Relaxed surfaces of Co2NbAl (Fm-3m)

Miller indices refer to the conventional cell with roughly a = 5.9 Å. A slab's termination, or an adsorbate's site, needn't be the most stable one. Unless it was free, the lattice is the bulk crystal's, which may come from another functional.

A (110) slab (5 Al, 10 Co and 5 Nb atoms, net moment 8.4 μB), relaxed in r2SCAN:
20
Lattice="4.1968 0 0 0 5.9352 0 0 0 23.1736" pbc="T T F"
Nb 0 0 7.383
Al 0 2.968 7.362
Co 2.098 1.503 7.53
Co 2.098 4.432 7.53
Al 2.098 0 9.489
Co 0 1.449 9.454
Nb 2.098 2.968 9.483
Co 0 4.486 9.454
Nb 0 0 11.587
Co 2.098 1.473 11.587
Al 0 2.968 11.587
Co 2.098 4.462 11.587
Al 2.098 0 13.684
Co 0 1.449 13.719
Nb 2.098 2.968 13.69
Co 0 4.486 13.719
Co 2.098 1.503 15.644
Co 2.098 4.432 15.644
Nb 0 0 15.791
Al 0 2.968 15.812

A (331) slab (16 Al, 32 Co and 16 Nb atoms, net moment 30.3 μB), relaxed in r2SCAN:
64
Lattice="8.3936 0 0 2.0984 9.1467 0 0 0 25.673" pbc="T T F"
Al 4.197 2.857 7.538
Co 2.171 1.383 7.874
Co 6.223 1.393 7.872
Nb 2.096 9.069 8.116
Nb 6.301 9.133 8.11
Co 4.19 7.703 8.547
Co 8.398 7.657 8.543
Al 2.129 6.206 8.717
Al 6.265 6.218 8.736
Co 4.2 4.786 9.208
Co 8.389 4.896 9.187
Nb 2.068 3.383 9.378
Nb 6.329 3.386 9.378
Co 8.393 1.881 9.657
Co 4.196 1.888 9.826
Al 2.104 0.48 10.134
Al 6.291 0.473 10.132
Co 2.102 8.198 10.4
Co 6.295 8.188 10.441
Nb 4.199 6.734 10.803
Nb 8.393 6.723 10.793
Co 2.109 5.288 11.127
Co 6.285 5.282 11.149
Al 4.2 3.838 11.483
Al 8.39 3.838 11.456
Co 2.104 2.42 11.782
Co 6.289 2.424 11.797
Nb 8.391 0.972 12.142
Nb 4.201 0.961 12.178
Co 4.19 8.679 12.492
Co 8.401 8.679 12.493
Al 2.093 7.224 12.832
Al 6.301 7.218 12.841
Co 4.203 5.764 13.181
Co 8.387 5.763 13.18
Nb 2.095 4.335 13.495
Nb 6.298 4.324 13.531
Co 4.192 2.876 13.891
Co 8.4 2.871 13.876
Al 2.095 1.458 14.19
Al 6.298 1.458 14.217
Co 0.01 0.013 14.524
Co 4.186 0.008 14.546
Nb 4.195 7.708 14.87
Nb 8.394 7.719 14.88
Co 2.099 6.254 15.232
Co 6.292 6.244 15.273
Al 4.191 4.815 15.539
Al 8.398 4.822 15.541
Co 2.099 3.407 15.847
Co 6.296 3.415 16.016
Nb 4.227 1.912 16.295
Nb 8.36 1.909 16.295
Co 6.3 0.399 16.486
Co 2.095 0.51 16.465
Al 2.128 8.225 16.937
Al 6.265 8.236 16.956
Co 4.204 6.739 17.126
Co 8.39 6.785 17.13
Nb 2.093 5.309 17.563
Nb 6.298 5.374 17.557
Co 4.125 3.912 17.799
Co 8.466 3.903 17.801
Al 2.098 2.439 18.135

A (111) slab (6 Al, 12 Co and 6 Nb atoms, net moment 12.4 μB), relaxed in r2SCAN:
24
Lattice="4.1968 0 0 0 7.2691 0 0 0 25.06" pbc="T T F"
Al 0 2.396 7.538
Co 2.098 1.266 8.385
Co 0 4.76 8.374
Nb 2.098 3.651 9.071
Nb 0 7.267 9.105
Co 2.098 6.073 9.897
Co 0 2.406 10.034
Al 2.098 1.209 10.832
Al 0 4.845 10.826
Co 0 7.261 11.647
Co 2.098 3.637 11.66
Nb 0 2.423 12.53
Nb 2.098 6.058 12.53
Co 2.098 1.21 13.4
Co 0 4.854 13.413
Al 0 0.001 14.234
Al 2.098 3.637 14.228
Co 0 2.44 15.026
Co 2.098 6.042 15.163
Nb 2.098 1.195 15.989
Nb 0 4.848 15.955
Co 0 0.086 16.686
Co 2.098 3.58 16.675
Al 0 2.45 17.522

A (211) slab (9 Al, 18 Co and 9 Nb atoms, net moment 14.9 μB), relaxed in r2SCAN:
36
Lattice="4.1968 0 0 0 10.28 0 0 0 24.4721" pbc="T T F"
Nb 2.098 3.486 7.48
Al 2.098 8.626 7.456
Co 2.098 0.881 7.577
Co 2.098 6.073 7.588
Nb 0 0.011 8.549
Co 0 7.712 8.549
Co 0 2.6 8.563
Al 0 5.153 8.553
Al 2.098 1.715 9.842
Co 2.098 4.247 9.768
Nb 2.098 6.86 9.799
Co 2.098 9.449 9.85
Co 0 0.847 11.012
Nb 0 3.421 11.034
Co 0 5.986 11.026
Al 0 8.568 10.997
Nb 2.098 0 12.236
Co 2.098 2.567 12.229
Al 2.098 5.14 12.236
Co 2.098 7.713 12.243
Co 0 4.294 13.446
Nb 0 6.859 13.438
Al 0 1.712 13.475
Co 0 9.433 13.46
Co 2.098 0.831 14.622
Al 2.098 8.565 14.631
Nb 2.098 3.42 14.673
Co 2.098 6.033 14.704
Co 0 2.568 15.923
Al 0 5.128 15.919
Co 0 7.68 15.909
Nb 0 10.27 15.923
Co 2.098 4.207 16.884
Co 2.098 9.399 16.895
Al 2.098 1.654 17.016
Nb 2.098 6.794 16.992
